Relaxed structures from a DFT study of an adlayer of N(CH3)2 on N/Ti-terminated TiN(100)

They can include metastable forms and reference structures, such as a clean host or a free molecule. Learned potentials proposed many of the starting structures, and made any amorphous part.

A slab (C10H30N53Ti48), relaxed in rev-vdW-DF2 with the first 48 atoms held:
141
Lattice="10.7848 0 0 -4.148 9.9552 0 0 0 25" pbc="T T F"
N 0.01 0 6
Ti 2.084 0.415 6
N 4.158 0.83 6
Ti 6.232 1.244 6
N 8.306 1.659 6
Ti -0.405 2.074 6
N 1.669 2.489 6
Ti 3.743 2.904 6
N 5.817 3.318 6
Ti 7.891 3.733 6
N -0.82 4.148 6
Ti 1.254 4.563 6
N 3.328 4.978 6
Ti 5.402 5.392 6
N 7.476 5.807 6
Ti -1.234 6.222 6
N 0.84 6.637 6
Ti 2.914 7.052 6
N 4.988 7.466 6
Ti 7.062 7.881 6
N -1.649 8.296 6
Ti 0.425 8.711 6
N 2.499 9.126 6
Ti 4.573 9.54 6
Ti 0.01 0 8.115
N 2.084 0.415 8.115
Ti 4.158 0.83 8.115
N 6.232 1.244 8.115
Ti 8.306 1.659 8.115
N -0.405 2.074 8.115
Ti 1.669 2.489 8.115
N 3.743 2.904 8.115
Ti 5.817 3.318 8.115
N 7.891 3.733 8.115
Ti -0.82 4.148 8.115
N 1.254 4.563 8.115
Ti 3.328 4.978 8.115
N 5.402 5.392 8.115
Ti 7.476 5.807 8.115
N -1.234 6.222 8.115
Ti 0.84 6.637 8.115
N 2.914 7.052 8.115
Ti 4.988 7.466 8.115
N 7.062 7.881 8.115
Ti -1.649 8.296 8.115
N 0.425 8.711 8.115
Ti 2.499 9.126 8.115
N 4.573 9.54 8.115
N 0.007 0.004 10.24
Ti 2.1 0.376 10.214
N 4.162 0.828 10.238
Ti 6.235 1.234 10.228
N 8.306 1.656 10.243
Ti -0.418 2.112 10.212
N 1.679 2.485 10.238
Ti 3.791 2.906 10.216
Ti 7.876 3.739 10.235
Ti 1.215 4.562 10.216
N 3.323 4.983 10.246
Ti 5.409 5.405 10.225
N 7.477 5.806 10.247
Ti -1.243 6.222 10.233
N 0.842 6.637 10.246
Ti 2.939 7.091 10.218
Ti 7.058 7.87 10.218
Ti 0.43 8.709 10.224
Ti 4.551 9.501 10.215
N 5.823 3.32 10.261
N -0.831 4.154 10.264
N 4.991 7.465 10.259
N -1.647 8.289 10.254
N 2.496 9.127 10.26
Ti 0.021 -0.001 12.215
Ti 4.163 0.821 12.222
Ti 8.303 1.662 12.219
Ti 1.67 2.489 12.204
Ti 3.331 4.982 12.214
Ti 7.476 5.807 12.236
Ti 0.828 6.637 12.228
N 6.234 1.235 12.336
N -0.399 2.054 12.318
N 1.272 4.563 12.344
N 5.397 5.409 12.333
N 2.907 7.039 12.344
N 7.071 7.888 12.29
N 0.414 8.704 12.3
N 4.582 9.563 12.324
N 2.086 0.423 12.357
N 3.742 2.904 12.357
N 7.874 3.724 12.369
N -1.234 6.219 12.372
Ti -0.804 4.124 12.549
Ti 5.008 7.472 12.545
Ti 5.785 3.321 12.621
Ti -1.658 8.309 12.582
Ti 2.492 9.128 12.556
N -0.658 3.902 14.516
N 5.194 7.666 14.481
N -1.714 8.349 14.55
N 2.288 9.059 14.498
H 6.662 9.189 14.533
N 5.646 3.365 14.583
H 9.047 2.095 14.723
H 2.106 6.967 14.695
H 3.012 0.414 14.767
H 3.632 2.757 14.782
H -2.194 6.301 14.788
H 6.898 1.104 14.943
H 7.633 4.053 14.857
H 0.292 5.736 14.872
H 0.568 7.879 14.871
H 4.992 9.73 14.93
H 4.374 5.818 15.03
C 5.709 8.899 15.034
C 1.656 7.895 15.088
H -0.027 1.984 15.206
C -0.916 2.657 15.199
H 1.268 4.315 15.339
C 0.232 4.728 15.297
C 6.587 0.18 15.449
C 4.49 3.052 15.402
C 6.739 3.792 15.44
C -2.113 7.227 15.379
C -1.458 9.511 15.375
C 4.741 6.745 15.494
H -3.082 7.407 15.883
H -2.361 9.828 15.94
H 5.632 0.398 15.971
H 4.184 3.92 16.024
H 4.707 2.229 16.114
H 6.451 4.67 16.051
H 3.932 7.167 16.12
H 5.958 8.799 16.108
H -0.669 9.311 16.13
H 7.02 2.994 16.159
H 5.565 6.47 16.185
H -1.368 7.038 16.18
H 1.777 7.867 16.188
H 3.18 9.892 16.24
H 9.574 2.825 16.255
H -0.12 4.831 16.344

A slab (C10H30N53Ti48), relaxed in rev-vdW-DF2 with the first 48 atoms held:
141
Lattice="10.7848 0 0 -4.148 9.9552 0 0 0 25" pbc="T T F"
N 0.01 0 6
Ti 2.084 0.415 6
N 4.158 0.83 6
Ti 6.232 1.244 6
N 8.306 1.659 6
Ti -0.405 2.074 6
N 1.669 2.489 6
Ti 3.743 2.904 6
N 5.817 3.318 6
Ti 7.891 3.733 6
N -0.82 4.148 6
Ti 1.254 4.563 6
N 3.328 4.978 6
Ti 5.402 5.392 6
N 7.476 5.807 6
Ti -1.234 6.222 6
N 0.84 6.637 6
Ti 2.914 7.052 6
N 4.988 7.466 6
Ti 7.062 7.881 6
N -1.649 8.296 6
Ti 0.425 8.711 6
N 2.499 9.126 6
Ti 4.573 9.54 6
Ti 0.01 0 8.115
N 2.084 0.415 8.115
Ti 4.158 0.83 8.115
N 6.232 1.244 8.115
Ti 8.306 1.659 8.115
N -0.405 2.074 8.115
Ti 1.669 2.489 8.115
N 3.743 2.904 8.115
Ti 5.817 3.318 8.115
N 7.891 3.733 8.115
Ti -0.82 4.148 8.115
N 1.254 4.563 8.115
Ti 3.328 4.978 8.115
N 5.402 5.392 8.115
Ti 7.476 5.807 8.115
N -1.234 6.222 8.115
Ti 0.84 6.637 8.115
N 2.914 7.052 8.115
Ti 4.988 7.466 8.115
N 7.062 7.881 8.115
Ti -1.649 8.296 8.115
N 0.425 8.711 8.115
Ti 2.499 9.126 8.115
N 4.573 9.54 8.115
N 0.01 0 10.247
Ti 2.076 0.415 10.233
N 4.161 0.83 10.246
Ti 6.258 1.285 10.219
Ti -0.408 2.064 10.219
Ti 3.749 2.902 10.224
Ti 7.87 3.695 10.215
N -0.822 4.152 10.24
Ti 1.271 4.525 10.214
N 3.332 4.976 10.238
Ti 5.405 5.383 10.228
N 7.476 5.804 10.243
Ti -1.248 6.26 10.212
N 0.85 6.633 10.238
Ti 2.962 7.055 10.216
Ti 7.047 7.888 10.235
Ti 0.386 8.71 10.216
N 2.494 9.131 10.246
Ti 4.579 9.553 10.225
N 8.309 1.658 10.259
N 1.671 2.482 10.254
N 5.815 3.321 10.26
N 4.993 7.468 10.261
N -1.66 8.302 10.264
Ti 0.009 0 12.236
Ti 4.147 0.83 12.228
Ti -0.808 4.148 12.216
Ti 3.334 4.97 12.221
Ti 7.473 5.811 12.218
Ti 0.84 6.638 12.204
Ti 2.502 9.131 12.214
N 6.226 1.233 12.345
N -0.394 2.082 12.29
N 3.733 2.898 12.301
N 7.901 3.757 12.323
N 5.405 5.385 12.335
N -1.229 6.204 12.32
N 0.444 8.711 12.343
N 4.568 9.559 12.334
N 2.085 0.413 12.371
N 1.257 4.572 12.356
N 2.913 7.053 12.357
N 7.044 7.873 12.369
Ti 8.327 1.666 12.546
Ti -1.633 8.273 12.548
Ti 1.662 2.502 12.581
Ti 5.811 3.323 12.556
Ti 4.955 7.47 12.621
N 8.518 1.87 14.481
N 1.61 2.543 14.549
N 5.612 3.263 14.498
H -0.786 3.38 14.524
N -1.481 8.062 14.516
N 4.818 7.516 14.582
H 5.433 1.172 14.71
H -2.545 6.248 14.736
H 1.109 0.501 14.791
H 2.235 4.551 14.762
H 2.804 6.911 14.784
H 3.893 2.081 14.873
H 8.332 3.939 14.912
H 6.096 5.259 14.938
H 6.807 8.2 14.854
H -0.545 9.907 14.858
H 7.686 0.03 15.044
C 9.042 3.103 15.025
C 4.98 2.102 15.094
H -0.834 6.155 15.221
C -1.729 6.821 15.208
H 0.447 8.495 15.323
C -0.592 8.899 15.287
C 1.202 1.426 15.38
C 1.879 3.705 15.37
C 5.78 4.339 15.447
C 3.662 7.206 15.402
C 5.912 7.946 15.437
C 8.063 0.957 15.501
H 0.237 1.616 15.889
H 0.973 4.051 15.914
H 4.831 4.567 15.976
H 3.358 8.075 16.023
H 5.625 8.828 16.043
H 7.262 1.388 16.13
H 9.287 3.011 16.1
H 2.648 3.491 16.141
H 3.878 6.384 16.115
H 8.889 0.679 16.189
H 1.949 1.23 16.178
H 5.096 2.083 16.195
H 6.524 4.09 16.232
H 6.189 7.152 16.162
H -2.026 6.994 16.263
H -0.938 9.003 16.336

A slab (C10H30N53Ti48), relaxed in rev-vdW-DF2 with the first 48 atoms held:
141
Lattice="10.7848 0 0 -4.148 9.9552 0 0 0 25" pbc="T T F"
N 0.01 0 6
Ti 2.084 0.415 6
N 4.158 0.83 6
Ti 6.232 1.244 6
N 8.306 1.659 6
Ti -0.405 2.074 6
N 1.669 2.489 6
Ti 3.743 2.904 6
N 5.817 3.318 6
Ti 7.891 3.733 6
N -0.82 4.148 6
Ti 1.254 4.563 6
N 3.328 4.978 6
Ti 5.402 5.392 6
N 7.476 5.807 6
Ti -1.234 6.222 6
N 0.84 6.637 6
Ti 2.914 7.052 6
N 4.988 7.466 6
Ti 7.062 7.881 6
N -1.649 8.296 6
Ti 0.425 8.711 6
N 2.499 9.126 6
Ti 4.573 9.54 6
Ti 0.01 0 8.115
N 2.084 0.415 8.115
Ti 4.158 0.83 8.115
N 6.232 1.244 8.115
Ti 8.306 1.659 8.115
N -0.405 2.074 8.115
Ti 1.669 2.489 8.115
N 3.743 2.904 8.115
Ti 5.817 3.318 8.115
N 7.891 3.733 8.115
Ti -0.82 4.148 8.115
N 1.254 4.563 8.115
Ti 3.328 4.978 8.115
N 5.402 5.392 8.115
Ti 7.476 5.807 8.115
N -1.234 6.222 8.115
Ti 0.84 6.637 8.115
N 2.914 7.052 8.115
Ti 4.988 7.466 8.115
N 7.062 7.881 8.115
Ti -1.649 8.296 8.115
N 0.425 8.711 8.115
Ti 2.499 9.126 8.115
N 4.573 9.54 8.115
N 0.007 0.004 10.239
Ti 2.1 0.377 10.214
N 4.161 0.828 10.238
Ti 6.235 1.234 10.228
N 8.305 1.656 10.243
Ti -0.418 2.112 10.212
N 1.679 2.485 10.238
Ti 3.791 2.906 10.216
Ti 7.876 3.74 10.235
Ti 1.215 4.562 10.216
N 3.323 4.983 10.246
Ti 5.408 5.405 10.225
N 7.476 5.807 10.247
Ti -1.243 6.222 10.233
N 0.842 6.637 10.246
Ti 2.939 7.092 10.218
Ti 7.058 7.871 10.218
Ti 0.43 8.709 10.224
Ti 4.551 9.502 10.215
N 5.823 3.32 10.261
N -0.831 4.154 10.264
N 4.991 7.465 10.259
N -1.648 8.289 10.254
N 2.496 9.128 10.26
Ti 0.021 0 12.215
Ti 4.163 0.821 12.221
Ti 8.303 1.662 12.219
Ti 1.67 2.49 12.204
Ti 3.331 4.982 12.214
Ti 7.475 5.807 12.236
Ti 0.828 6.637 12.228
N 6.234 1.235 12.336
N -0.399 2.055 12.319
N 1.272 4.563 12.343
N 5.397 5.41 12.334
N 2.907 7.04 12.344
N 7.072 7.888 12.29
N 0.414 8.705 12.3
N 4.582 9.563 12.323
N 2.086 0.423 12.357
N 3.742 2.904 12.357
N 7.873 3.724 12.369
N -1.234 6.219 12.371
Ti -0.805 4.124 12.548
Ti 5.008 7.472 12.545
Ti 5.785 3.321 12.621
Ti -1.658 8.308 12.581
Ti 2.491 9.129 12.556
N -0.657 3.907 14.515
N 5.195 7.671 14.48
N -1.712 8.347 14.549
N 2.289 9.062 14.498
H 6.666 9.192 14.531
N 5.647 3.365 14.583
H 9.059 2.095 14.73
H 2.11 6.97 14.7
H 3.052 0.401 14.767
H 3.634 2.754 14.782
H -2.207 6.303 14.788
H 6.9 1.107 14.94
H 7.634 4.053 14.857
H 0.28 5.749 14.864
H 0.571 7.879 14.873
H 4.995 9.737 14.92
H 4.376 5.824 15.034
C 5.711 8.905 15.03
C 1.659 7.898 15.09
H -0.015 1.995 15.212
C -0.908 2.663 15.203
H 1.268 4.336 15.332
C 0.229 4.742 15.292
C 6.589 0.184 15.448
C 4.491 3.053 15.402
C 6.74 3.792 15.44
C -2.121 7.229 15.378
C -1.448 9.508 15.373
C 4.745 6.751 15.496
H -3.09 7.414 15.88
H -2.356 9.848 15.919
H 5.636 0.403 15.972
H 4.183 3.922 16.02
H 4.708 2.233 16.116
H 6.451 4.668 16.052
H 3.94 7.174 16.125
H 5.955 8.81 16.105
H -0.679 9.295 16.144
H 7.021 2.993 16.159
H 5.572 6.476 16.183
H -1.379 7.035 16.181
H 1.778 7.874 16.191
H 3.184 9.896 16.237
H 9.582 2.833 16.259
H -0.122 4.845 16.34

A slab (C12H36N54Ti48), relaxed in rev-vdW-DF2 with the first 48 atoms held:
150
Lattice="10.7848 0 0 -4.148 9.9552 0 0 0 25" pbc="T T F"
N 0.01 0 6
Ti 2.084 0.415 6
N 4.158 0.83 6
Ti 6.232 1.244 6
N 8.306 1.659 6
Ti -0.405 2.074 6
N 1.669 2.489 6
Ti 3.743 2.904 6
N 5.817 3.318 6
Ti 7.891 3.733 6
N -0.82 4.148 6
Ti 1.254 4.563 6
N 3.328 4.978 6
Ti 5.402 5.392 6
N 7.476 5.807 6
Ti -1.234 6.222 6
N 0.84 6.637 6
Ti 2.914 7.052 6
N 4.988 7.466 6
Ti 7.062 7.881 6
N -1.649 8.296 6
Ti 0.425 8.711 6
N 2.499 9.126 6
Ti 4.573 9.54 6
Ti 0.01 0 8.115
N 2.084 0.415 8.115
Ti 4.158 0.83 8.115
N 6.232 1.244 8.115
Ti 8.306 1.659 8.115
N -0.405 2.074 8.115
Ti 1.669 2.489 8.115
N 3.743 2.904 8.115
Ti 5.817 3.318 8.115
N 7.891 3.733 8.115
Ti -0.82 4.148 8.115
N 1.254 4.563 8.115
Ti 3.328 4.978 8.115
N 5.402 5.392 8.115
Ti 7.476 5.807 8.115
N -1.234 6.222 8.115
Ti 0.84 6.637 8.115
N 2.914 7.052 8.115
Ti 4.988 7.466 8.115
N 7.062 7.881 8.115
Ti -1.649 8.296 8.115
N 0.425 8.711 8.115
Ti 2.499 9.126 8.115
N 4.573 9.54 8.115
Ti 2.05 0.439 10.218
N 4.152 0.822 10.244
Ti 6.233 1.244 10.208
N 8.313 1.666 10.245
Ti -0.37 2.049 10.218
Ti 3.744 2.903 10.223
Ti 7.857 3.757 10.218
N -0.825 4.14 10.244
Ti 1.255 4.562 10.208
N 3.335 4.984 10.245
Ti 5.438 5.367 10.218
Ti -1.234 6.221 10.223
Ti 2.879 7.075 10.218
N 4.982 7.459 10.244
Ti 7.062 7.881 10.208
N -1.643 8.303 10.245
Ti 0.46 8.686 10.218
Ti 4.573 9.54 10.223
N 1.674 2.491 10.26
N 5.814 3.315 10.26
N 7.481 5.81 10.26
N 0.836 6.633 10.26
N 2.503 9.128 10.26
N -4.142 9.951 10.26
Ti 4.163 0.834 12.221
Ti 8.303 1.653 12.222
Ti -0.815 4.153 12.221
Ti 3.325 4.971 12.222
Ti 4.993 7.471 12.221
Ti -1.652 8.29 12.222
N 2.105 0.411 12.328
N 6.233 1.243 12.269
N -0.425 2.076 12.329
N 7.912 3.73 12.328
N 1.255 4.562 12.268
N 5.383 5.394 12.329
N 2.935 7.048 12.328
N 7.063 7.88 12.268
N 0.405 8.713 12.329
N 3.744 2.902 12.37
N -1.233 6.221 12.37
N 4.574 9.539 12.37
Ti 1.666 2.493 12.535
Ti 5.822 3.312 12.536
Ti 7.473 5.811 12.535
Ti 0.844 6.63 12.536
Ti 2.496 9.13 12.535
Ti -4.133 9.949 12.536
H 5.075 1.006 14.455
H 7.388 1.469 14.458
N 1.439 2.691 14.483
N 6.053 3.109 14.483
H 0.097 4.325 14.455
H 2.411 4.788 14.457
N 7.246 6.009 14.484
N 1.076 6.428 14.483
H 5.905 7.643 14.455
H -2.567 8.106 14.458
N 2.269 9.328 14.484
N -3.901 9.746 14.483
H 8.151 3.06 14.828
H 3.174 6.378 14.829
H -1.803 9.696 14.827
H -0.655 2.735 14.851
H 5.152 6.054 14.852
H 0.175 9.372 14.852
C 5.227 0.034 14.976
C 7.246 2.448 14.97
C 0.249 3.352 14.975
C 2.268 5.766 14.97
C 6.057 6.671 14.976
C -2.709 9.085 14.97
H 3.204 1.783 15.149
H -1.773 5.102 15.149
H 4.034 8.42 15.149
H 9.262 0.688 15.153
H 4.285 4.007 15.152
H -0.693 7.325 15.153
C 10.185 0.253 15.556
C 2.284 2.221 15.554
C 5.207 3.573 15.555
C 8.091 5.54 15.554
C 0.23 6.891 15.555
C 3.114 8.858 15.554
H 7.177 2.204 16.048
H 2.199 5.521 16.048
H -2.777 8.842 16.048
H 5.307 0.292 16.05
H 0.328 3.609 16.05
H 6.136 6.928 16.05
H -0.115 1.018 16.192
H 1.797 1.457 16.188
H 4.924 2.742 16.234
H 2.572 3.049 16.233
H 5.692 4.337 16.191
H 7.605 4.775 16.188
H -0.054 6.06 16.233
H -2.406 6.368 16.233
H 0.714 7.655 16.192
H 2.627 8.094 16.188
H 5.754 9.377 16.233
H 3.402 9.686 16.234

A slab (C12H36N54Ti48), relaxed in rev-vdW-DF2 with the first 48 atoms held:
150
Lattice="10.7848 0 0 -4.148 9.9552 0 0 0 25" pbc="T T F"
N 0.01 0 6
Ti 2.084 0.415 6
N 4.158 0.83 6
Ti 6.232 1.244 6
N 8.306 1.659 6
Ti -0.405 2.074 6
N 1.669 2.489 6
Ti 3.743 2.904 6
N 5.817 3.318 6
Ti 7.891 3.733 6
N -0.82 4.148 6
Ti 1.254 4.563 6
N 3.328 4.978 6
Ti 5.402 5.392 6
N 7.476 5.807 6
Ti -1.234 6.222 6
N 0.84 6.637 6
Ti 2.914 7.052 6
N 4.988 7.466 6
Ti 7.062 7.881 6
N -1.649 8.296 6
Ti 0.425 8.711 6
N 2.499 9.126 6
Ti 4.573 9.54 6
Ti 0.01 0 8.115
N 2.084 0.415 8.115
Ti 4.158 0.83 8.115
N 6.232 1.244 8.115
Ti 8.306 1.659 8.115
N -0.405 2.074 8.115
Ti 1.669 2.489 8.115
N 3.743 2.904 8.115
Ti 5.817 3.318 8.115
N 7.891 3.733 8.115
Ti -0.82 4.148 8.115
N 1.254 4.563 8.115
Ti 3.328 4.978 8.115
N 5.402 5.392 8.115
Ti 7.476 5.807 8.115
N -1.234 6.222 8.115
Ti 0.84 6.637 8.115
N 2.914 7.052 8.115
Ti 4.988 7.466 8.115
N 7.062 7.881 8.115
Ti -1.649 8.296 8.115
N 0.425 8.711 8.115
Ti 2.499 9.126 8.115
N 4.573 9.54 8.115
Ti 2.083 0.427 10.219
Ti 6.204 1.205 10.219
N 8.302 1.665 10.245
Ti -0.396 2.083 10.228
N 1.669 2.489 10.244
Ti 3.737 2.894 10.22
N 5.823 3.315 10.245
Ti 7.917 3.774 10.215
Ti 1.256 4.555 10.213
Ti 5.402 5.405 10.219
Ti -1.263 6.183 10.219
N 0.836 6.642 10.245
Ti 2.923 7.06 10.228
N 4.987 7.467 10.244
Ti 7.056 7.872 10.22
N -1.644 8.293 10.245
Ti 0.451 8.751 10.215
Ti 4.574 9.532 10.213
N 0.012 0.002 10.254
N 4.152 0.831 10.264
N -0.815 4.146 10.261
N 3.331 4.98 10.254
N 7.471 5.809 10.264
N 2.503 9.123 10.261
Ti 8.319 1.655 12.218
Ti 1.669 2.497 12.238
Ti 5.814 3.321 12.218
Ti 0.852 6.632 12.218
Ti 4.988 7.474 12.238
Ti -1.652 8.299 12.218
N 2.069 0.413 12.319
N 6.235 1.268 12.333
N 3.752 2.891 12.311
N 7.888 3.719 12.322
N 1.262 4.573 12.272
N 5.388 5.39 12.319
N -1.232 6.245 12.333
N 7.07 7.869 12.311
N 0.421 8.696 12.322
N 4.58 9.551 12.272
N -0.405 2.076 12.373
N 2.914 7.054 12.373
Ti -0.823 4.161 12.526
Ti 2.496 9.139 12.526
Ti 4.144 0.831 12.552
Ti 3.338 4.974 12.554
Ti 7.463 5.809 12.552
Ti -4.129 9.952 12.554
N 3.964 0.607 14.515
H 8.485 0.738 14.503
H 2.785 2.585 14.55
H 1.325 3.627 14.527
H 5.693 4.184 14.468
N -0.631 4.383 14.479
N 3.174 4.676 14.491
N 7.282 5.584 14.515
H 1.019 5.715 14.504
H 4.644 8.604 14.526
H -1.773 9.161 14.468
N 2.688 9.361 14.479
N 6.492 9.654 14.491
H 6.104 7.562 14.551
H 6.889 1.505 14.798
H 7.317 3.476 14.779
H -0.577 6.482 14.798
H -0.149 8.454 14.779
C 2.36 3.542 14.906
C 5.679 8.52 14.906
C 7.487 0.6 14.98
C 6.675 4.351 14.969
C 0.02 5.577 14.98
C -0.792 9.329 14.969
H 9.409 2.525 15.085
H 1.942 7.503 15.086
H 1.058 1.233 15.282
H 4.877 2.346 15.276
H 4.375 6.211 15.281
H -2.588 7.323 15.277
C -0.996 3.456 15.524
C 2.322 8.434 15.524
C 0.392 0.426 15.619
C 4.474 1.385 15.625
C 3.71 5.405 15.618
C 7.793 6.362 15.625
H 2.288 3.468 16.007
H 5.605 8.446 16.007
H 7.688 0.545 16.068
H 6.455 4.371 16.053
H 0.22 5.523 16.068
H -1.012 9.349 16.053
H 5.271 0.864 16.182
H 10.374 0.875 16.238
H -0.127 3.196 16.16
H 9.011 3.852 16.206
H -2.195 5.841 16.183
H 2.907 5.853 16.237
H 3.191 8.173 16.16
H 1.545 8.831 16.206
H 4.29 4.745 16.293
H -3.177 9.721 16.294
H 3.674 1.606 16.361
H 6.993 6.584 16.361

A slab (C12H36N54Ti48), relaxed in rev-vdW-DF2 with the first 48 atoms held:
150
Lattice="10.7848 0 0 -4.148 9.9552 0 0 0 25" pbc="T T F"
N 0.01 0 6
Ti 2.084 0.415 6
N 4.158 0.83 6
Ti 6.232 1.244 6
N 8.306 1.659 6
Ti -0.405 2.074 6
N 1.669 2.489 6
Ti 3.743 2.904 6
N 5.817 3.318 6
Ti 7.891 3.733 6
N -0.82 4.148 6
Ti 1.254 4.563 6
N 3.328 4.978 6
Ti 5.402 5.392 6
N 7.476 5.807 6
Ti -1.234 6.222 6
N 0.84 6.637 6
Ti 2.914 7.052 6
N 4.988 7.466 6
Ti 7.062 7.881 6
N -1.649 8.296 6
Ti 0.425 8.711 6
N 2.499 9.126 6
Ti 4.573 9.54 6
Ti 0.01 0 8.115
N 2.084 0.415 8.115
Ti 4.158 0.83 8.115
N 6.232 1.244 8.115
Ti 8.306 1.659 8.115
N -0.405 2.074 8.115
Ti 1.669 2.489 8.115
N 3.743 2.904 8.115
Ti 5.817 3.318 8.115
N 7.891 3.733 8.115
Ti -0.82 4.148 8.115
N 1.254 4.563 8.115
Ti 3.328 4.978 8.115
N 5.402 5.392 8.115
Ti 7.476 5.807 8.115
N -1.234 6.222 8.115
Ti 0.84 6.637 8.115
N 2.914 7.052 8.115
Ti 4.988 7.466 8.115
N 7.062 7.881 8.115
Ti -1.649 8.296 8.115
N 0.425 8.711 8.115
Ti 2.499 9.126 8.115
N 4.573 9.54 8.115
Ti 2.084 0.422 10.215
Ti 6.205 1.206 10.22
N 8.301 1.664 10.245
Ti -0.401 2.078 10.223
N 1.669 2.489 10.242
Ti 3.739 2.899 10.223
N 5.822 3.314 10.246
Ti 7.919 3.771 10.219
Ti 1.255 4.556 10.215
Ti 5.403 5.399 10.215
Ti -1.262 6.183 10.219
N 0.834 6.641 10.245
Ti 2.918 7.056 10.223
N 4.988 7.466 10.242
Ti 7.057 7.876 10.222
N -1.644 8.291 10.245
Ti 0.452 8.749 10.219
Ti 4.573 9.533 10.215
N 0.01 0 10.251
N 4.153 0.832 10.264
N -0.815 4.145 10.264
N 3.329 4.978 10.251
N 7.472 5.81 10.264
N 2.504 9.123 10.263
Ti 8.315 1.654 12.222
Ti 1.669 2.489 12.223
Ti 5.809 3.323 12.222
Ti 0.849 6.631 12.222
Ti 4.987 7.467 12.223
Ti -1.657 8.301 12.222
N 2.072 0.412 12.293
N 6.232 1.264 12.324
N 7.891 3.714 12.323
N 1.266 4.565 12.29
N 5.391 5.39 12.294
N -1.234 6.241 12.323
N 7.061 7.876 12.349
N 0.425 8.692 12.322
N 4.583 9.543 12.291
N -0.404 2.076 12.357
N 3.742 2.9 12.353
N 2.914 7.055 12.354
Ti 4.142 0.827 12.543
Ti -0.804 4.151 12.541
Ti 7.462 5.804 12.545
Ti 2.513 9.129 12.543
Ti 0.011 -0.001 12.56
Ti 3.328 4.977 12.56
N 3.929 0.565 14.492
H 8.474 0.807 14.459
H 5.644 4.171 14.458
N -0.593 4.411 14.489
N 3.324 4.969 14.523
N 7.258 5.545 14.496
H 1.026 5.777 14.457
H -1.841 9.156 14.455
N 2.715 9.386 14.493
N 6.634 9.919 14.523
H 6.851 1.539 14.73
H 7.268 3.435 14.719
H -0.596 6.519 14.709
H 5.932 7.943 14.736
H -0.219 8.41 14.699
H 0.78 1.895 14.841
H 2.58 3.013 14.781
H 4.062 6.923 14.795
C 7.479 0.66 14.944
C 6.641 4.313 14.94
C 0.026 5.64 14.935
C -0.84 9.289 14.931
H 4.798 2.324 15.225
H 9.332 2.642 15.201
H -2.648 7.301 15.227
H 1.842 7.621 15.205
C 6.042 8.869 15.319
C 0.549 0.975 15.395
C 2.749 3.936 15.353
C 3.889 5.999 15.363
C 4.407 1.367 15.592
C -1.064 3.594 15.58
C 7.752 6.341 15.593
C 2.225 8.577 15.582
H 5.052 9.148 15.72
H 1.792 4.246 15.809
H 4.844 5.688 15.825
H 1.469 0.632 15.903
H 7.678 0.66 16.034
H 6.447 4.307 16.03
H 0.215 5.649 16.026
H -1.025 9.273 16.023
H 5.211 0.884 16.174
H -0.166 1.233 16.198
H 3.424 3.69 16.194
H 8.917 4.067 16.171
H -2.221 5.854 16.16
H 3.207 6.24 16.198
H 6.677 8.638 16.193
H 1.413 9.055 16.157
H 3.594 1.583 16.313
H -0.248 3.371 16.296
H 6.949 6.551 16.328
H 3.03 8.359 16.313
